Relaxed crystal structures

CaSnN2 (R-3m), relaxed in r2SCAN:
{"group": "R-3m", "cell": {"a": 3.308, "c": 16.537}, "sites": [["Ca", "3a", 0, 0, 0], ["Sn", "3b", 0, 0, 0.5], ["N", "6c", 0, 0, 0.2393]]}

CaCuN (P4/mmm), relaxed in r2SCAN:
{"group": "P4/mmm", "cell": {"a": 3.539, "c": 3.662}, "sites": [["N", "1a", 0, 0, 0], ["Cu", "1b", 0, 0, 0.5], ["Ca", "1c", 0.5, 0.5, 0]]}

SrCa2N2 (P-3m1), relaxed in PBEsol:
{"group": "P-3m1", "cell": {"a": 3.936, "c": 6.731}, "sites": [["Sr", "1a", 0, 0, 0], ["Ca", "2d", "1/3", "2/3", 0.351], ["N", "2d", "1/3", "2/3", 0.7459]]}

BaCa2N2 (P-3m1), relaxed in r2SCAN:
{"group": "P-3m1", "cell": {"a": 4.07, "c": 6.971}, "sites": [["Ba", "1a", 0, 0, 0], ["Ca", "2d", "1/3", "2/3", 0.3613], ["N", "2d", "1/3", "2/3", 0.7269]]}

CaCd2P2 (P-3m1), relaxed in PBEsol:
{"group": "P-3m1", "cell": {"a": 4.247, "c": 6.927}, "sites": [["Ca", "1a", 0, 0, 0], ["Cd", "2d", "1/3", "2/3", 0.3618], ["P", "2d", "1/3", "2/3", 0.7613]]}

CaCdZnN2 (P3m1), relaxed in r2SCAN:
{"group": "P3m1", "cell": {"a": 3.492, "c": 6.643}, "sites": [["Ca", "1a", 0, 0, 0], ["Zn", "1b", "1/3", "2/3", 0.3319], ["N", "1b", "1/3", "2/3", 0.8129], ["Cd", "1c", "2/3", "1/3", 0.6471], ["N", "1c", "2/3", "1/3", 0.2828]]}

Li2SrCaN2 (P-4m2), relaxed in r2SCAN:
{"group": "P-4m2", "cell": {"a": 3.845, "c": 6.729}, "sites": [["Ca", "1a", 0, 0, 0], ["Sr", "1d", 0, 0, 0.5], ["Li", "2f", 0.5, 0.5, 0.2206], ["N", "2g", 0, 0.5, 0.2311]]}

Li2BaCaN2 (P-4m2), relaxed in r2SCAN:
{"group": "P-4m2", "cell": {"a": 3.894, "c": 7.018}, "sites": [["Ca", "1a", 0, 0, 0], ["Ba", "1d", 0, 0, 0.5], ["Li", "2f", 0.5, 0.5, 0.2016], ["N", "2g", 0, 0.5, 0.2164]]}

LiCa2CuN2 (Pmmm), relaxed in r2SCAN:
{"group": "Pmmm", "cell": {"a": 3.629, "b": 3.85, "c": 6.577}, "sites": [["Ca", "2q", 0, 0, 0.2514], ["Cu", "1f", 0.5, 0.5, 0], ["N", "1e", 0, 0.5, 0], ["Li", "1h", 0.5, 0.5, 0.5], ["N", "1d", 0.5, 0, 0.5]]}

Li2BaCaN2 (P21/m), relaxed in r2SCAN:
{"group": "P2_1/m", "cell": {"a": 9.11, "b": 3.71, "c": 5.759, "beta": 86.44}, "sites": [["Ca", "2e", 0.3532, 0.25, 0.0144], ["Ba", "2e", 0.8283, 0.25, 0.4789], ["N", "2e", 0.1033, 0.25, 0.1985], ["N", "2e", 0.5641, 0.25, 0.2538], ["Li", "2e", 0.4799, 0.25, 0.5908], ["Li", "2e", 0.9485, 0.25, 0.9381]]}

Li2BaCaN2 (Pmn21), relaxed in r2SCAN:
{"group": "Pmn2_1", "cell": {"a": 3.703, "b": 9.433, "c": 5.586}, "sites": [["Ca", "2a", 0, 0.0847, 0.995], ["Ba", "2a", 0, 0.6042, 0.4351], ["N", "2a", 0, 0.8623, 0.2084], ["N", "2a", 0, 0.3062, 0.2435], ["Li", "2a", 0, 0.1799, 0.5443], ["Li", "2a", 0, 0.7397, 0.893]]}
